Relaxed point defects in ZnSiAl2In4P8 (P2)

Each is one defect in a periodic cell, named by the atoms that it adds and removes. Nearby atoms may have rearranged, and its site needn't be the most stable one. Unless it was free, the lattice is the bulk crystal's, which may come from another functional.

One P vacancy (Al8In16P31Si4Zn4, charge +3), relaxed in r2SCAN+rVV10:
63
Lattice="-11.3085 0 -0.0153 -5.6542 -11.2055 -0.0077 -5.6586 0 11.2627" pbc="T T T"
Si -8.469 -8.408 -0.001
P -9.858 -9.76 1.158
P -15.448 -9.726 1.231
P -12.894 -7.056 1.324
P -7.237 -7.083 1.361
P -6.875 -1.387 1.395
P -9.846 -4.275 1.51
P -4.246 -4.256 1.579
In -16.948 -8.429 2.811
In -11.337 -8.434 2.809
Al -14.12 -5.668 2.784
Al -8.455 -5.668 2.818
Al -5.672 -2.801 2.785
In -8.433 -0.028 2.797
In -8.766 -10.944 3.063
Al -11.001 -3.117 3.114
P -7.063 -4.231 4.037
P -12.749 -4.247 4.068
P -4.406 -1.46 4.226
P -10.105 -1.325 4.176
P -9.71 -7.073 4.269
P -15.357 -7.05 4.262
P -12.776 -9.771 4.409
P -18.394 -9.739 4.446
Zn -11.291 -11.176 5.606
Si -14.142 -8.433 5.611
In -5.652 -5.586 5.625
In -8.478 -2.768 5.603
Zn -16.984 -11.202 5.666
Si -8.487 -8.409 5.661
In -11.311 -5.647 5.655
In -14.12 -2.772 5.678
P -15.5 -9.762 6.812
P -9.84 -9.77 6.84
P -12.931 -7.075 6.981
P -7.23 -7.058 6.979
P -6.887 -1.385 6.997
P -12.575 -1.372 7.064
P -15.558 -4.238 7.2
P -9.902 -4.219 7.174
In -16.963 -8.461 8.426
In -11.319 -8.446 8.423
Al -8.494 -5.653 8.401
Al -14.14 -5.636 8.441
Al -11.333 -2.801 8.414
Al -5.673 -2.782 8.409
In -8.471 -0.026 8.379
In -14.165 -0.02 8.471
P -7.037 -4.261 9.656
P -12.712 -4.235 9.679
P -10.109 -1.324 9.791
P -15.361 -7.075 9.892
P -9.712 -7.063 9.889
P -15.765 -1.438 9.875
P -18.443 -9.755 10.033
P -12.826 -9.776 10.031
Zn -11.057 -10.892 10.978
In -8.794 -3.045 10.953
Zn -17.006 -11.179 11.239
Si -19.779 -8.406 11.233
In -16.964 -5.638 11.239
In -11.336 -5.643 11.243
In -14.091 -2.756 11.242

One P vacancy (Al8In16P31Si4Zn4, charge -3), loosely relaxed in r2SCAN+rVV10:
63
Lattice="-11.3085 0 -0.0153 -5.6542 -11.2055 -0.0077 -5.6586 0 11.2627" pbc="T T T"
Si -8.51 -8.374 0.028
In -11.324 -5.606 0.014
In -2.878 -2.815 0.025
In -8.452 -2.748 0.035
Zn -0.209 -0.019 0.072
Si -14.276 -8.586 0.28
P -9.852 -9.759 1.206
P -12.878 -7.063 1.362
P -7.249 -7.11 1.376
P -6.883 -1.383 1.445
P -12.642 -1.444 1.475
P -4.269 -4.288 1.583
P -9.896 -4.226 1.578
In -16.621 -9.055 2.115
In -14.242 -10.903 2.505
In -11.314 -8.437 2.842
Al -14.124 -5.681 2.818
Al -8.459 -5.657 2.791
Al -5.649 -2.798 2.811
In -8.475 -11.146 2.898
Al -11.279 -2.772 2.853
P -15.387 -7.243 4.103
P -12.724 -4.226 4.067
P -7.051 -4.242 4.057
P -9.991 -1.31 4.131
P -4.42 -1.385 4.233
P -9.695 -7.055 4.295
P -12.752 -9.792 4.441
P -7.062 -9.638 4.359
Zn -16.99 -11.172 5.53
In -16.922 -5.729 5.506
Si -8.454 -8.454 5.636
Si -14.122 -8.439 5.59
In -11.303 -5.597 5.634
In -14.139 -2.753 5.637
In -8.488 -2.711 5.572
Zn -11.297 -11.181 5.66
P -15.504 -9.756 6.816
P -9.836 -9.749 6.872
P -12.923 -7.051 6.971
P -7.258 -7.043 6.983
P -12.56 -1.35 7.041
P -6.892 -1.384 7.069
P -15.591 -4.249 7.162
P -9.89 -4.185 7.168
In -14.142 -11.198 8.435
Al -14.152 -5.615 8.426
Al -8.519 -5.607 8.431
Al -11.315 -2.774 8.426
In -19.767 -11.173 8.491
In -17.01 -8.471 8.45
In -11.264 -8.37 8.47
Al -16.965 -2.767 8.473
P -12.728 -4.216 9.678
P -7.071 -4.217 9.701
P -10.062 -1.389 9.841
P -15.389 -7.046 9.884
P -9.65 -7.042 9.91
P -15.736 -1.319 9.928
P -12.794 -9.703 10.049
P -18.46 -9.731 10.118
In -11.333 -5.675 11.236
Zn -11.335 0 11.247

One P vacancy (Al8In16P31Si4Zn4, charge +1), relaxed in r2SCAN+rVV10:
63
Lattice="-11.3085 0 -0.0153 -5.6542 -11.2055 -0.0077 -5.6586 0 11.2627" pbc="T T T"
Si -14.125 -8.414 -0.013
Si -8.489 -8.414 -0.001
In -8.455 -2.756 -0.003
In -2.717 -2.567 0.231
P -9.79 -9.805 1.193
P -15.482 -9.729 1.229
P -7.246 -7.038 1.334
P -12.883 -7.087 1.354
P -6.873 -1.394 1.409
P -9.919 -4.235 1.521
P -4.214 -4.218 1.577
In -2.699 -0.29 2.575
In -11.282 -8.516 2.805
In -5.695 -8.439 2.834
Al -14.151 -5.665 2.792
Al -8.499 -5.641 2.8
Al -5.651 -2.814 2.827
In -8.464 -0.039 2.795
Al -11.248 -2.94 2.931
P -7.091 -4.233 4.039
P -12.774 -4.25 4.081
P -4.371 -1.389 4.168
P -10.141 -1.343 4.165
P -7.161 -9.853 4.332
P -15.383 -7.066 4.266
P -9.721 -7.08 4.256
P -12.792 -9.782 4.411
Zn -17.022 -11.176 5.631
Zn -11.279 -11.193 5.582
Si -8.493 -8.469 5.593
Si -14.156 -8.442 5.615
In -11.308 -5.623 5.63
In -5.681 -5.598 5.628
In -8.516 -2.765 5.586
In -14.166 -2.744 5.666
P -15.512 -9.778 6.817
P -9.844 -9.78 6.833
P -12.934 -7.063 6.966
P -7.262 -7.075 6.975
P -6.897 -1.394 6.987
P -12.545 -1.395 7.082
P -15.587 -4.238 7.204
P -9.909 -4.223 7.182
In -16.978 -8.465 8.423
In -11.308 -8.427 8.409
Al -14.151 -5.631 8.436
Al -5.713 -2.802 8.44
In -8.497 -0.056 8.407
Al -8.492 -5.601 8.46
Al -11.283 -2.797 8.481
In -14.148 -0.026 8.462
P -12.726 -4.231 9.683
P -7.114 -4.154 9.775
P -15.379 -7.068 9.887
P -9.71 -7.06 9.901
P -15.767 -1.424 9.86
P -10.024 -1.396 9.891
P -18.443 -9.766 10.048
P -12.825 -9.744 10.001
Zn -11.132 -10.938 11.017
Zn -16.957 -11.181 11.234
In -16.995 -5.619 11.219
In -11.284 -5.57 11.25

One P vacancy (Al8In16P31Si4Zn4, charge -1), loosely relaxed in r2SCAN+rVV10:
63
Lattice="-11.3085 0 -0.0153 -5.6542 -11.2055 -0.0077 -5.6586 0 11.2627" pbc="T T T"
Si -14.314 -8.396 0.035
Si -8.434 -8.428 0.034
In -11.283 -5.601 -0.016
In -8.469 -2.753 0.031
In -2.864 -2.788 0.007
P -9.835 -9.764 1.192
P -12.917 -7.007 1.298
P -7.063 -7.242 1.41
P -12.586 -1.453 1.481
P -7.049 -1.234 1.472
P -9.83 -4.29 1.579
P -4.31 -4.204 1.572
In -16.494 -8.957 2.544
In -14.458 -11.091 2.844
In -11.343 -8.416 2.765
Al -8.373 -5.731 2.796
Al -14.151 -5.624 2.781
Al -11.267 -2.86 2.841
Al -5.727 -2.712 2.798
In -8.479 -11.174 2.87
P -7.049 -4.233 4.044
P -12.739 -4.24 4.057
P -15.366 -7.139 4.17
P -4.431 -1.374 4.214
P -9.695 -7.073 4.258
P -10.107 -1.47 4.301
P -12.81 -9.764 4.375
P -18.375 -9.716 4.376
In -16.93 -5.662 5.538
Zn -17.017 -11.194 5.634
Zn -11.336 -11.175 5.6
Si -14.129 -8.41 5.604
Si -8.453 -8.443 5.612
In -11.293 -5.599 5.607
In -8.454 -2.79 5.637
In -14.144 -2.746 5.62
P -15.489 -9.751 6.82
P -9.849 -9.752 6.815
P -12.905 -7.044 6.968
P -7.239 -7.044 6.962
P -6.892 -1.377 7.049
P -12.582 -1.378 7.077
P -15.562 -4.253 7.16
P -9.909 -4.206 7.188
In -16.964 -8.445 8.447
In -11.267 -8.39 8.424
Al -14.127 -5.612 8.438
Al -8.459 -5.578 8.4
Al -16.95 -2.781 8.42
In -8.489 -0.008 8.444
In -19.778 -11.153 8.453
Al -11.306 -2.77 8.459
P -12.723 -4.206 9.704
P -7.044 -4.199 9.694
P -9.689 -6.962 9.829
P -15.692 -1.377 9.843
P -15.315 -7.065 9.91
P -10.089 -1.352 9.874
P -12.735 -9.74 10.041
P -18.482 -9.678 10.059
Zn -5.91 -0.221 11.141
Zn -17.049 -11.146 11.246
In -11.326 -5.637 11.244

One P vacancy (Al8In16P31Si4Zn4, charge +2, atomic moments summing to 0.4 μB), relaxed in r2SCAN+rVV10:
63
Lattice="-11.3085 0 -0.0153 -5.6542 -11.2055 -0.0077 -5.6586 0 11.2627" pbc="T T T"
Si -8.482 -8.408 -0.006
In -8.44 -2.756 -0.012
P -9.841 -9.768 1.164
P -15.466 -9.729 1.229
P -12.889 -7.074 1.344
P -7.237 -7.063 1.34
P -6.868 -1.389 1.402
P -9.875 -4.264 1.515
P -4.237 -4.241 1.592
In -11.304 -8.473 2.813
In -16.975 -8.435 2.815
Al -14.134 -5.669 2.791
Al -8.472 -5.663 2.808
Al -5.667 -2.811 2.815
In -8.445 -0.031 2.794
In -2.887 -0.02 2.799
Al -11.097 -3.047 3.043
P -7.08 -4.238 4.043
P -12.761 -4.252 4.079
P -4.397 -1.429 4.209
P -10.114 -1.332 4.179
P -15.37 -7.06 4.265
P -9.716 -7.074 4.264
P -18.437 -9.789 4.38
P -12.784 -9.774 4.409
Zn -17.007 -11.182 5.643
Zn -11.286 -11.177 5.594
Si -14.148 -8.437 5.613
Si -8.494 -8.44 5.626
In -11.307 -5.638 5.646
In -5.668 -5.599 5.628
In -8.493 -2.77 5.6
In -14.14 -2.759 5.673
P -15.51 -9.765 6.812
P -9.844 -9.776 6.836
P -12.931 -7.071 6.975
P -7.253 -7.066 6.979
P -6.886 -1.391 6.992
P -12.556 -1.382 7.071
P -15.572 -4.24 7.197
P -9.904 -4.224 7.178
In -16.974 -8.46 8.425
In -11.312 -8.441 8.418
Al -14.146 -5.633 8.436
Al -8.496 -5.627 8.436
Al -11.308 -2.806 8.445
Al -5.687 -2.795 8.426
In -8.481 -0.031 8.383
In -14.158 -0.025 8.463
P -12.72 -4.235 9.68
P -7.075 -4.209 9.711
P -10.079 -1.342 9.82
P -15.372 -7.068 9.886
P -9.717 -7.062 9.895
P -15.764 -1.431 9.87
P -18.451 -9.759 10.037
P -12.825 -9.76 10.017
Zn -11.104 -10.924 11.009
Zn -16.987 -11.173 11.23
Si -19.785 -8.407 11.241
In -16.984 -5.629 11.229
In -11.304 -5.599 11.246
In -8.586 -2.791 11.224

One P vacancy (Al8In16P31Si4Zn4, charge -2, atomic moments summing to 0.5 μB), relaxed in r2SCAN+rVV10:
63
Lattice="-11.3085 0 -0.0153 -5.6542 -11.2055 -0.0077 -5.6586 0 11.2627" pbc="T T T"
Zn -11.357 -11.17 -0.016
Si -8.474 -8.391 0.038
In -11.298 -5.6 -0.003
In -8.458 -2.755 0.033
In -2.871 -2.797 0.021
Si -14.294 -8.457 0.112
P -9.844 -9.757 1.202
P -12.903 -7.025 1.321
P -7.168 -7.165 1.399
P -12.616 -1.445 1.487
P -6.959 -1.313 1.456
P -9.868 -4.25 1.58
P -4.289 -4.244 1.581
In -16.508 -9.011 2.298
In -14.369 -11.051 2.704
In -11.339 -8.427 2.798
Al -14.141 -5.654 2.804
Al -8.427 -5.689 2.792
Al -5.685 -2.753 2.81
In -8.468 -11.141 2.892
Al -11.279 -2.817 2.853
P -15.38 -7.199 4.132
P -12.735 -4.235 4.063
P -7.052 -4.237 4.052
P -10.06 -1.409 4.244
P -4.419 -1.373 4.222
P -9.703 -7.067 4.275
P -12.787 -9.783 4.401
P -18.362 -9.656 4.359
In -16.926 -5.702 5.516
Zn -17.014 -11.176 5.584
Zn -11.317 -11.177 5.626
Si -8.456 -8.451 5.625
Si -14.126 -8.425 5.593
In -11.301 -5.601 5.62
In -8.466 -2.762 5.619
In -14.144 -2.749 5.629
P -15.489 -9.757 6.815
P -9.848 -9.75 6.846
P -12.913 -7.053 6.969
P -7.25 -7.044 6.974
P -12.573 -1.365 7.061
P -6.889 -1.379 7.06
P -15.578 -4.256 7.157
P -9.902 -4.205 7.187
In -14.137 -11.204 8.44
In -16.979 -8.458 8.438
In -11.271 -8.389 8.45
Al -14.14 -5.615 8.429
Al -8.478 -5.591 8.421
Al -16.952 -2.776 8.441
Al -11.309 -2.77 8.444
In -19.772 -11.16 8.47
P -12.725 -4.211 9.688
P -7.054 -4.201 9.7
P -15.351 -7.055 9.893
P -9.676 -6.993 9.871
P -15.708 -1.355 9.879
P -10.075 -1.367 9.859
P -18.464 -9.7 10.079
P -12.762 -9.718 10.058
In -11.34 -5.649 11.25
Zn -5.89 -0.143 11.221

One Zn vacancy (Al8In16P32Si4Zn3, charge -2), loosely relaxed in r2SCAN+rVV10:
63
Lattice="-11.3085 0 -0.0153 -5.6542 -11.2055 -0.0077 -5.6586 0 11.2627" pbc="T T T"
Zn -11.304 -11.202 -0.012
Si -14.15 -8.442 0.034
In -2.758 -2.718 0.032
P -15.581 -9.828 1.036
P -9.83 -9.765 1.204
P -7.266 -7.056 1.338
P -12.89 -7.046 1.344
P -12.42 -1.273 1.267
P -6.917 -1.401 1.393
P -9.906 -4.219 1.555
P -4.238 -4.227 1.554
In -14.202 -11.185 2.714
In -16.942 -8.508 2.721
Al -11.367 -2.742 2.743
In -11.31 -8.466 2.801
Al -14.139 -5.631 2.799
Al -8.493 -5.627 2.791
Al -5.663 -2.79 2.797
In -2.761 -0.091 2.764
P -12.714 -4.228 4.037
P -7.071 -4.229 4.047
P -15.367 -7.086 4.243
P -10.085 -1.38 4.182
P -4.416 -1.381 4.193
P -9.708 -7.068 4.266
P -18.43 -9.769 4.395
P -12.802 -9.782 4.392
Zn -16.959 -11.192 5.621
Zn -11.313 -11.191 5.618
Si -14.137 -8.438 5.623
Si -8.488 -8.448 5.631
In -11.317 -5.614 5.62
In -5.661 -5.618 5.607
In -14.14 -2.762 5.603
In -8.49 -2.732 5.609
P -15.467 -9.782 6.852
P -9.844 -9.769 6.852
P -12.89 -7.095 6.989
P -7.251 -7.073 6.977
P -12.564 -1.386 7.043
P -6.894 -1.392 7.046
P -15.552 -4.251 7.164
P -9.899 -4.233 7.178
In -16.974 -8.475 8.44
Al -14.135 -5.645 8.418
Al -8.485 -5.635 8.437
Al -16.912 -2.77 8.447
Al -11.306 -2.791 8.433
In -14.062 -11.195 8.527
In -11.343 -8.529 8.534
In -14.205 -0.097 8.499
P -12.731 -4.225 9.669
P -7.063 -4.225 9.664
P -10.06 -1.401 9.842
P -15.375 -7.061 9.885
P -9.698 -7.061 9.907
P -15.875 -1.31 9.925
P -18.45 -9.771 10.047
P -12.682 -9.873 10.234
Si -14.122 -8.455 11.219
In -16.967 -5.584 11.237
In -11.316 -5.6 11.245
In -14.208 -2.716 11.189

One Zn vacancy (Al8In16P32Si4Zn3, charge -1, atomic moments summing to 0.5 μB), loosely relaxed in r2SCAN+rVV10:
63
Lattice="-11.3085 0 -0.0153 -5.6542 -11.2055 -0.0077 -5.6586 0 11.2627" pbc="T T T"
Zn -11.305 -11.204 -0.015
Si -14.148 -8.428 0.04
In -8.49 -2.78 0.01
P -15.568 -9.83 1.032
P -9.831 -9.757 1.185
P -12.377 -1.357 1.193
P -7.255 -7.061 1.335
P -12.886 -7.047 1.353
P -6.909 -1.384 1.417
P -9.892 -4.261 1.575
P -4.238 -4.23 1.557
In -14.206 -11.173 2.734
In -16.926 -8.496 2.718
Al -11.32 -2.772 2.75
In -2.715 -0.04 2.697
In -11.305 -8.469 2.803
Al -8.469 -5.651 2.81
Al -14.135 -5.628 2.801
Al -5.65 -2.786 2.8
P -12.72 -4.213 4.035
P -7.063 -4.221 4.05
P -4.362 -1.363 4.146
P -15.365 -7.074 4.249
P -10.101 -1.375 4.2
P -9.708 -7.077 4.271
P -18.414 -9.768 4.382
P -12.797 -9.777 4.396
Zn -16.985 -11.189 5.648
Zn -11.289 -11.193 5.59
Si -8.485 -8.453 5.625
Si -14.139 -8.434 5.622
In -11.319 -5.608 5.609
In -5.662 -5.609 5.617
In -14.142 -2.748 5.606
In -8.495 -2.74 5.609
P -15.475 -9.777 6.847
P -9.86 -9.761 6.852
P -12.904 -7.074 6.981
P -7.253 -7.077 6.97
P -6.89 -1.38 7.031
P -12.611 -1.368 7.088
P -15.559 -4.221 7.179
P -9.915 -4.225 7.175
In -16.974 -8.47 8.433
Al -8.511 -5.651 8.418
Al -14.145 -5.631 8.42
Al -11.315 -2.782 8.44
In -14.07 -11.179 8.511
In -11.36 -8.501 8.521
Al -5.694 -2.801 8.46
In -14.234 -0.018 8.545
P -7.087 -4.27 9.668
P -12.728 -4.226 9.674
P -10.061 -1.389 9.833
P -15.38 -7.053 9.875
P -9.704 -7.066 9.903
P -15.852 -1.42 9.974
P -18.444 -9.753 10.063
P -12.701 -9.845 10.213
Si -14.129 -8.436 11.211
In -16.964 -5.599 11.242
In -11.31 -5.604 11.247
In -8.454 -2.761 11.255

One Al vacancy (Al7In16P32Si4Zn4, charge -3), relaxed in r2SCAN+rVV10:
63
Lattice="-11.3085 0 -0.0153 -5.6542 -11.2055 -0.0077 -5.6586 0 11.2627" pbc="T T T"
Zn -16.957 -11.201 0.005
Si -14.062 -8.418 -0.01
Si -8.477 -8.42 0.001
In -8.49 -2.798 0.001
Zn -5.642 -0.001 -0.008
In -11.403 -5.683 0.056
In -5.593 -5.509 0.077
In -2.9 -2.857 0.114
P -15.486 -9.742 1.172
P -9.841 -9.747 1.211
P -7.223 -7.069 1.351
P -13.069 -7.005 1.394
P -12.543 -1.408 1.412
P -6.913 -1.383 1.41
P -9.927 -4.253 1.567
P -4.143 -4.354 1.721
In -11.411 -8.377 2.737
Al -5.605 -2.84 2.725
In -14.133 -11.192 2.802
Al -8.476 -5.641 2.804
In -2.83 -0.032 2.821
In -16.862 -8.379 2.863
Al -11.347 -2.827 2.885
P -12.81 -4.308 3.908
P -7.038 -4.238 4.043
P -15.207 -6.973 4.173
P -10.051 -1.372 4.205
P -4.431 -1.408 4.205
P -9.739 -7.056 4.258
P -18.428 -9.754 4.393
P -12.785 -9.74 4.427
In -16.879 -5.681 5.535
In -11.374 -5.496 5.535
In -14.064 -2.836 5.513
Zn -16.962 -11.192 5.626
Zn -11.316 -11.19 5.596
Si -14.215 -8.395 5.591
Si -8.488 -8.415 5.61
In -8.475 -2.79 5.611
P -9.848 -9.749 6.826
P -15.484 -9.783 6.857
P -12.909 -7.051 6.943
P -7.252 -7.049 6.971
P -12.559 -1.412 7.023
P -6.891 -1.398 7.041
P -9.897 -4.252 7.199
P -15.554 -4.235 7.154
In -16.968 -8.455 8.433
In -11.32 -8.406 8.436
Al -14.14 -5.634 8.411
Al -16.967 -2.823 8.426
Al -11.306 -2.798 8.439
In -14.147 -0.049 8.413
Al -8.479 -5.638 8.461
In -8.481 -0.047 8.471
P -12.717 -4.248 9.674
P -7.07 -4.228 9.714
P -15.736 -1.406 9.834
P -9.716 -7.058 9.922
P -15.369 -7.047 9.902
P -10.054 -1.423 9.864
P -18.434 -9.809 10.006
P -12.769 -9.763 10.055

One Al vacancy (Al7In16P32Si4Zn4, charge -2, atomic moments summing to 0.5 μB), relaxed in r2SCAN+rVV10:
63
Lattice="-11.3085 0 -0.0153 -5.6542 -11.2055 -0.0077 -5.6586 0 11.2627" pbc="T T T"
Zn -16.946 -11.183 -0.012
Si -14.052 -8.417 0.001
Si -8.467 -8.42 -0.001
In -11.403 -5.701 0.021
In -8.483 -2.798 -0.009
In -5.539 -5.532 0.117
In -2.897 -2.829 0.075
P -9.828 -9.758 1.199
P -15.48 -9.739 1.174
P -7.212 -7.066 1.359
P -13.041 -7.003 1.399
P -12.559 -1.376 1.373
P -6.907 -1.394 1.407
P -9.929 -4.273 1.538
P -4.086 -4.292 1.749
In -11.409 -8.413 2.72
Al -8.475 -5.639 2.802
Al -11.335 -2.801 2.77
Al -5.604 -2.824 2.75
In -8.489 -0.01 2.803
In -2.817 -0.013 2.828
In -16.843 -8.366 2.861
P -12.799 -4.182 3.998
P -7.032 -4.244 4.045
P -9.743 -7.075 4.235
P -15.184 -6.952 4.19
P -10.079 -1.406 4.201
P -4.454 -1.361 4.206
P -12.803 -9.751 4.42
P -18.411 -9.738 4.394
In -16.885 -5.69 5.547
In -11.386 -5.592 5.542
Zn -16.967 -11.199 5.618
Zn -11.342 -11.169 5.618
Si -14.222 -8.408 5.591
Si -8.489 -8.416 5.612
In -14.189 -2.774 5.59
In -8.476 -2.801 5.605
P -15.492 -9.797 6.85
P -9.848 -9.747 6.832
P -12.921 -7.076 6.958
P -7.253 -7.058 6.972
P -12.56 -1.421 7.017
P -6.901 -1.405 7.039
P -15.568 -4.254 7.19
P -9.921 -4.269 7.163
In -16.967 -8.465 8.43
In -11.308 -8.408 8.45
Al -14.118 -5.637 8.434
Al -8.489 -5.642 8.445
Al -11.312 -2.821 8.43
In -14.147 -0.043 8.417
Al -5.673 -2.82 8.452
In -8.482 -0.047 8.466
P -12.682 -4.265 9.71
P -7.088 -4.232 9.704
P -15.733 -1.406 9.832
P -10.072 -1.421 9.841
P -15.36 -7.06 9.893
P -9.7 -7.06 9.932
P -18.43 -9.811 10.012
P -12.768 -9.763 10.047
Zn -11.303 -0.004 11.252

One Si vacancy (Al8In16P32Si3Zn4, charge -4), relaxed in r2SCAN+rVV10:
63
Lattice="-11.3085 0 -0.0153 -5.6542 -11.2055 -0.0077 -5.6586 0 11.2627" pbc="T T T"
Si -8.486 -8.413 -0.012
In -2.825 -2.845 -0.003
Zn -16.915 -11.148 0.094
In -11.386 -5.659 0.092
P -15.434 -9.654 1.09
P -9.862 -9.741 1.184
P -12.996 -7.101 1.307
P -7.231 -7.063 1.339
P -12.584 -1.42 1.396
P -6.889 -1.347 1.409
P -4.261 -4.282 1.581
P -9.877 -4.21 1.552
In -14.249 -11.134 2.696
In -16.919 -8.582 2.727
In -11.389 -8.338 2.736
In -8.495 -11.195 2.792
Al -14.038 -5.66 2.77
Al -8.472 -5.641 2.789
Al -11.301 -2.783 2.809
Al -5.657 -2.788 2.771
P -7.046 -4.236 4.045
P -12.72 -4.196 4.074
P -15.366 -7.065 4.227
P -10.049 -1.385 4.2
P -4.433 -1.381 4.202
P -9.697 -7.074 4.268
P -18.452 -9.753 4.425
P -12.775 -9.765 4.371
Zn -16.957 -11.195 5.609
Zn -11.321 -11.16 5.62
Si -14.128 -8.427 5.575
In -16.979 -5.664 5.612
In -11.317 -5.618 5.618
In -14.155 -2.756 5.623
In -8.48 -2.76 5.612
Si -8.494 -8.431 5.665
P -15.47 -9.746 6.8
P -9.85 -9.762 6.867
P -12.922 -7.082 6.975
P -7.257 -7.084 7.023
P -12.559 -1.4 7.024
P -6.891 -1.387 7.048
P -15.573 -4.252 7.185
P -9.892 -4.228 7.166
Al -14.15 -5.65 8.449
Al -11.312 -2.803 8.42
In -19.691 -11.166 8.505
In -14.131 -11.202 8.451
In -17.013 -8.593 8.501
In -11.235 -8.344 8.515
Al -8.584 -5.691 8.489
Al -16.968 -2.799 8.454
P -7.056 -4.278 9.669
P -12.742 -4.212 9.683
P -15.742 -1.358 9.823
P -10.037 -1.435 9.835
P -15.404 -7.06 9.903
P -9.62 -7.138 9.97
P -12.765 -9.753 10.058
P -18.496 -9.706 10.107
Zn -17.004 -11.162 11.125
In -11.246 -5.672 11.152
In -14.139 -2.716 11.247

One Si vacancy (Al8In16P32Si3Zn4, charge -3, atomic moments summing to 0.5 μB), loosely relaxed in r2SCAN+rVV10:
63
Lattice="-11.3085 0 -0.0153 -5.6542 -11.2055 -0.0077 -5.6586 0 11.2627" pbc="T T T"
Zn -11.293 -11.193 -0.004
In -2.833 -2.83 0.003
In -8.471 -2.729 -0.012
Zn -16.927 -11.147 0.104
In -11.379 -5.635 0.091
P -15.418 -9.671 1.08
P -9.842 -9.726 1.221
P -12.959 -7.139 1.272
P -7.229 -7.069 1.334
P -12.586 -1.422 1.401
P -6.903 -1.365 1.443
P -4.254 -4.296 1.569
P -9.872 -4.206 1.558
In -14.264 -11.138 2.716
In -16.912 -8.585 2.711
Al -14.046 -5.695 2.744
In -11.38 -8.338 2.765
Al -8.469 -5.644 2.788
Al -11.306 -2.788 2.812
Al -5.649 -2.809 2.781
In -2.831 -0.004 2.818
P -7.053 -4.236 4.048
P -12.726 -4.215 4.058
P -15.369 -7.075 4.217
P -10.065 -1.388 4.213
P -4.435 -1.387 4.205
P -9.694 -7.063 4.277
P -12.788 -9.768 4.38
P -18.44 -9.75 4.419
Zn -16.962 -11.187 5.616
Zn -11.333 -11.167 5.613
Si -14.133 -8.419 5.578
In -16.964 -5.65 5.598
In -11.319 -5.609 5.622
In -14.155 -2.762 5.618
In -8.481 -2.755 5.613
Si -8.484 -8.425 5.654
P -15.479 -9.743 6.811
P -9.874 -9.739 6.841
P -12.928 -7.073 6.972
P -7.264 -7.053 7.008
P -12.571 -1.374 7.04
P -6.9 -1.38 7.052
P -15.574 -4.246 7.187
P -9.907 -4.202 7.17
Al -14.142 -5.636 8.444
Al -11.329 -2.79 8.435
In -19.819 -11.191 8.454
In -14.127 -11.192 8.458
In -16.978 -8.478 8.454
In -11.255 -8.335 8.503
Al -8.593 -5.668 8.48
Al -5.674 -2.8 8.465
P -7.071 -4.266 9.673
P -12.724 -4.226 9.694
P -15.761 -1.379 9.846
P -10.058 -1.404 9.839
P -9.602 -7.158 9.935
P -15.393 -7.032 9.914
P -18.388 -9.83 10.008
P -12.761 -9.751 10.058
Si -14.141 -8.416 11.248
In -11.227 -5.7 11.154

One In vacancy (Al8In15P32Si4Zn4, charge -3), relaxed in r2SCAN+rVV10:
63
Lattice="-11.3085 0 -0.0153 -5.6542 -11.2055 -0.0077 -5.6586 0 11.2627" pbc="T T T"
Zn -16.953 -11.202 -0.021
Zn -5.647 -0.038 -0.006
Si -8.45 -8.373 0.054
In -2.938 -2.896 0.078
P -7.143 -6.9 1.132
P -9.841 -9.774 1.184
P -15.486 -9.73 1.171
P -12.921 -7.057 1.335
P -12.576 -1.417 1.371
P -6.893 -1.433 1.413
P -4.412 -4.402 1.467
P -9.884 -4.242 1.549
In -5.728 -8.328 2.68
Al -8.416 -5.697 2.706
Al -14.198 -5.553 2.737
In -11.314 -8.445 2.781
Al -5.575 -2.863 2.763
Al -11.307 -2.798 2.778
In -8.488 -0.026 2.764
In -2.822 -0.026 2.813
P -12.707 -4.239 4.036
P -7.072 -4.237 4.023
P -15.359 -7.061 4.225
P -9.693 -7.057 4.244
P -10.066 -1.394 4.193
P -4.428 -1.384 4.215
P -12.787 -9.769 4.402
P -18.407 -9.734 4.367
Zn -16.963 -11.182 5.596
Zn -11.311 -11.181 5.64
Si -14.14 -8.412 5.611
Si -8.48 -8.436 5.615
In -11.304 -5.614 5.623
In -5.665 -5.613 5.601
In -14.136 -2.769 5.61
In -8.486 -2.803 5.619
P -15.484 -9.761 6.828
P -9.852 -9.73 6.856
P -12.909 -7.069 6.989
P -7.261 -7.067 6.981
P -12.539 -1.393 7.03
P -6.907 -1.395 7.048
P -15.561 -4.253 7.177
P -9.893 -4.254 7.21
In -16.968 -8.452 8.447
Al -16.963 -2.803 8.436
In -14.139 -0.031 8.437
Al -8.534 -5.705 8.514
Al -14.071 -5.561 8.479
Al -11.392 -2.88 8.48
In -8.488 -0.034 8.486
In -11.251 -8.348 8.553
P -7.084 -4.234 9.68
P -12.558 -4.412 9.786
P -10.08 -1.444 9.831
P -15.355 -7.056 9.879
P -15.701 -1.424 9.851
P -18.423 -9.791 10.049
P -12.786 -9.75 10.061
P -9.809 -6.922 10.067
Si -19.823 -8.376 11.163
In -16.97 -5.605 11.237
In -14.026 -2.893 11.164
